Relaxed surfaces of LaCuPd2S4 (P42/mmc)

Miller indices refer to the conventional cell with roughly a = 6.7 Å, c = 6.7 Å. A slab's termination, or an adsorbate's site, needn't be the most stable one. Unless it was free, the lattice is the bulk crystal's, which may come from another functional.

A (211) slab (6 Cu, 6 La, 12 Pd and 24 S atoms), relaxed in RPBE with the first 20 atoms held:
48
Lattice="9.6561 0 0 0.1709 11.8598 0 0 0 24.0559" pbc="T T F"
S 4.784 1.036 10.629
S 9.615 1.038 10.627
S 4.872 6.965 10.624
S 9.697 6.963 10.625
Cu 1.186 3.018 11.327
Pd 3.648 8.918 11.348
La 7.199 2.036 12.028
S 2.413 4.998 12.027
S 7.244 5.001 12.025
La 7.285 7.966 12.028
S 2.501 10.933 12.029
S 7.326 10.931 12.031
Pd 9.741 10.9 11.985
Pd 4.828 5.031 12.071
Cu 3.557 1.053 12.729
Pd 1.266 7.013 12.707
S 4.784 3.033 13.429
S 9.615 3.036 13.427
S 4.872 8.968 13.431
S 9.697 8.966 13.432
S 5.057 5.123 7.907
S 9.701 10.989 7.947
Pd 8.328 0.97 8.764
Cu 6.261 6.855 8.774
S 7.355 3.146 9.14
S 7.32 8.9 9.073
S 2.488 2.998 9.239
S 2.487 8.933 9.192
La 2.239 0.002 9.341
Pd 4.96 3.15 9.323
La 2.666 5.914 9.314
Pd 9.709 9.012 9.29
Cu 8.325 5.073 9.997
Pd 6.272 10.884 9.97
Pd 8.297 5.047 14.086
Cu 6.244 10.858 14.059
Pd 9.438 0.921 14.733
La 2.503 4.07 14.715
La 2.247 10.017 14.742
S 2.254 1.073 14.817
Pd 4.861 6.919 14.766
S 7.043 0.925 14.916
S 2.427 6.998 14.864
S 7.249 7.031 14.983
Pd 6.071 3.102 15.292
Cu 8.309 9.076 15.282
S 4.869 4.942 16.109
S 9.512 10.808 16.149

A (211) slab (6 Cu, 6 La, 12 Pd and 24 S atoms), relaxed in RPBE with the first 30 atoms held:
48
Lattice="9.6561 0 0 0.1709 11.8598 0 0 0 24.0559" pbc="T T F"
S 5.057 5.123 6.657
S 9.701 10.989 6.697
Pd 8.328 0.97 7.514
Cu 6.261 6.855 7.524
S 7.32 8.9 7.823
S 7.355 3.146 7.89
S 2.487 8.933 7.942
S 2.488 2.998 7.989
Pd 9.709 9.012 8.04
La 2.239 0.002 8.091
Pd 4.96 3.15 8.073
La 2.666 5.914 8.064
Cu 8.325 5.073 8.747
Pd 6.272 10.884 8.72
S 4.784 1.036 9.379
S 9.615 1.038 9.377
S 4.872 6.965 9.374
S 9.697 6.963 9.375
Cu 1.186 3.018 10.077
Pd 3.648 8.918 10.098
Pd 9.741 10.9 10.735
La 7.199 2.036 10.778
S 2.413 4.998 10.777
Pd 4.828 5.031 10.821
S 7.244 5.001 10.775
La 7.285 7.966 10.778
S 2.501 10.933 10.779
S 7.326 10.931 10.781
Cu 3.557 1.053 11.479
Pd 1.266 7.013 11.457
S 9.719 8.923 12.043
S 4.746 3.003 12.089
S 9.541 3.099 12.335
S 4.852 9.095 12.36
Pd 8.199 5.055 12.889
Cu 6.283 10.889 12.857
Pd 9.395 0.957 13.524
La 2.501 4.063 13.466
La 2.184 10.016 13.498
S 2.219 1.078 13.565
S 2.403 7.007 13.627
Pd 4.845 6.977 13.56
S 7.014 0.958 13.705
S 7.224 7.067 13.752
Cu 8.327 9.077 13.939
Pd 6.006 3.112 13.989
S 4.844 4.957 14.84
S 9.46 10.796 14.876

A (211) slab with O added as an adsorbate (6 Cu, 6 La, 1 O, 12 Pd and 24 S atoms), relaxed in RPBE with the first 30 atoms held:
49
Lattice="9.6561 0 0 0.1709 11.8598 0 0 0 24.0559" pbc="T T F"
S 5.057 5.123 6.657
S 9.701 10.989 6.697
Pd 8.328 0.97 7.514
Cu 6.261 6.855 7.524
S 7.32 8.9 7.823
S 7.355 3.146 7.89
S 2.487 8.933 7.942
S 2.488 2.998 7.989
Pd 9.709 9.012 8.04
La 2.239 0.002 8.091
Pd 4.96 3.15 8.073
La 2.666 5.914 8.064
Cu 8.325 5.073 8.747
Pd 6.272 10.884 8.72
S 4.784 1.036 9.379
S 9.615 1.038 9.377
S 4.872 6.965 9.374
S 9.697 6.963 9.375
Cu 1.186 3.018 10.077
Pd 3.648 8.918 10.098
Pd 9.741 10.9 10.735
La 7.199 2.036 10.778
S 2.413 4.998 10.777
Pd 4.828 5.031 10.821
S 7.244 5.001 10.775
La 7.285 7.966 10.778
S 2.501 10.933 10.779
S 7.326 10.931 10.781
Cu 3.557 1.053 11.479
Pd 1.266 7.013 11.457
S 9.716 8.924 12.042
S 4.744 3.02 12.104
S 9.563 3.078 12.325
S 4.871 9.095 12.355
Pd 8.252 5.051 12.881
Cu 6.284 10.903 12.858
Pd 9.421 0.928 13.522
La 2.468 4.013 13.523
La 2.196 9.992 13.499
S 2.245 1.036 13.555
S 2.423 6.996 13.609
Pd 4.857 6.963 13.577
S 7.044 0.965 13.692
S 7.26 7.041 13.766
Pd 6.084 3.179 13.983
Cu 8.364 9.051 13.967
S 5.077 5.044 14.943
S 9.484 10.781 14.893
O 3.652 4.502 15.474

A (211) slab with O added as an adsorbate (6 Cu, 6 La, 1 O, 12 Pd and 24 S atoms), relaxed in RPBE with the first 30 atoms held:
49
Lattice="9.6561 0 0 0.1709 11.8598 0 0 0 24.0559" pbc="T T F"
S 5.057 5.123 6.657
S 9.701 10.989 6.697
Pd 8.328 0.97 7.514
Cu 6.261 6.855 7.524
S 7.32 8.9 7.823
S 7.355 3.146 7.89
S 2.487 8.933 7.942
S 2.488 2.998 7.989
Pd 9.709 9.012 8.04
La 2.239 0.002 8.091
Pd 4.96 3.15 8.073
La 2.666 5.914 8.064
Cu 8.325 5.073 8.747
Pd 6.272 10.884 8.72
S 4.784 1.036 9.379
S 9.615 1.038 9.377
S 4.872 6.965 9.374
S 9.697 6.963 9.375
Cu 1.186 3.018 10.077
Pd 3.648 8.918 10.098
Pd 9.741 10.9 10.735
La 7.199 2.036 10.778
S 2.413 4.998 10.777
Pd 4.828 5.031 10.821
S 7.244 5.001 10.775
La 7.285 7.966 10.778
S 2.501 10.933 10.779
S 7.326 10.931 10.781
Cu 3.557 1.053 11.479
Pd 1.266 7.013 11.457
S 9.738 8.934 12.049
S 4.79 3.02 12.113
S 4.816 8.796 12.139
S 9.589 3.153 12.287
Pd 8.232 5.114 12.877
Cu 6.304 11.43 12.895
O 4.769 10.185 13.057
S 2.298 1.106 13.545
Pd 9.498 1.059 13.51
La 2.532 4.052 13.475
La 2.268 10.042 13.515
Pd 4.759 6.924 13.56
S 2.348 6.984 13.653
S 7.21 7.106 13.743
S 7.177 1.236 13.838
Pd 6.08 3.305 14.003
Cu 8.408 9.082 13.95
S 9.529 10.849 14.848
S 4.793 5 14.954

A (211) slab with CO added as an adsorbate (1 C, 6 Cu, 6 La, 1 O, 12 Pd and 24 S atoms), relaxed in RPBE with the first 30 atoms held:
50
Lattice="9.6561 0 0 0.1709 11.8598 0 0 0 24.0559" pbc="T T F"
S 5.057 5.123 6.657
S 9.701 10.989 6.697
Pd 8.328 0.97 7.514
Cu 6.261 6.855 7.524
S 7.32 8.9 7.823
S 7.355 3.146 7.89
S 2.487 8.933 7.942
S 2.488 2.998 7.989
Pd 9.709 9.012 8.04
La 2.239 0.002 8.091
Pd 4.96 3.15 8.073
La 2.666 5.914 8.064
Cu 8.325 5.073 8.747
Pd 6.272 10.884 8.72
S 4.784 1.036 9.379
S 9.615 1.038 9.377
S 4.872 6.965 9.374
S 9.697 6.963 9.375
Cu 1.186 3.018 10.077
Pd 3.648 8.918 10.098
Pd 9.741 10.9 10.735
La 7.199 2.036 10.778
S 2.413 4.998 10.777
Pd 4.828 5.031 10.821
S 7.244 5.001 10.775
La 7.285 7.966 10.778
S 2.501 10.933 10.779
S 7.326 10.931 10.781
Cu 3.557 1.053 11.479
Pd 1.266 7.013 11.457
S 9.716 8.922 12.045
S 4.783 3.016 12.168
S 9.537 3.106 12.338
S 4.824 9.065 12.345
Cu 6.254 10.828 12.844
Pd 8.24 5.099 12.866
Pd 9.396 0.95 13.542
La 2.489 4.059 13.455
La 2.17 10.029 13.502
S 7.002 0.941 13.565
S 2.204 1.082 13.578
S 2.377 7.013 13.631
Pd 4.809 6.978 13.568
S 7.205 7.073 13.741
Cu 8.306 9.082 13.936
Pd 5.97 3.101 14.233
S 9.442 10.795 14.881
S 4.696 5.042 14.96
C 6.878 3.126 15.922
O 7.424 3.178 16.93

A (211) slab with CO added as an adsorbate (1 C, 6 Cu, 6 La, 1 O, 12 Pd and 24 S atoms), relaxed in RPBE with the first 30 atoms held:
50
Lattice="9.6561 0 0 0.1709 11.8598 0 0 0 24.0559" pbc="T T F"
S 5.057 5.123 6.657
S 9.701 10.989 6.697
Pd 8.328 0.97 7.514
Cu 6.261 6.855 7.524
S 7.32 8.9 7.823
S 7.355 3.146 7.89
S 2.487 8.933 7.942
S 2.488 2.998 7.989
Pd 9.709 9.012 8.04
La 2.239 0.002 8.091
Pd 4.96 3.15 8.073
La 2.666 5.914 8.064
Cu 8.325 5.073 8.747
Pd 6.272 10.884 8.72
S 4.784 1.036 9.379
S 9.615 1.038 9.377
S 4.872 6.965 9.374
S 9.697 6.963 9.375
Cu 1.186 3.018 10.077
Pd 3.648 8.918 10.098
Pd 9.741 10.9 10.735
La 7.199 2.036 10.778
S 2.413 4.998 10.777
Pd 4.828 5.031 10.821
S 7.244 5.001 10.775
La 7.285 7.966 10.778
S 2.501 10.933 10.779
S 7.326 10.931 10.781
Cu 3.557 1.053 11.479
Pd 1.266 7.013 11.457
S 4.716 2.977 12.124
S 9.724 8.926 12.055
S 9.599 3.021 12.291
S 4.861 9.124 12.352
Cu 6.303 10.919 12.86
Pd 8.179 4.914 13.067
Pd 9.493 0.899 13.496
La 2.506 4.059 13.48
La 2.213 9.988 13.513
S 2.292 1.036 13.579
S 7.109 0.989 13.639
S 2.397 7.006 13.626
Pd 4.837 7.023 13.58
S 7.222 7.132 13.671
Cu 8.362 9.089 13.989
Pd 6.165 3.238 14.052
C 7.861 4.039 14.906
S 4.799 5.031 14.869
S 9.51 10.792 14.899
O 8.453 4.018 15.917
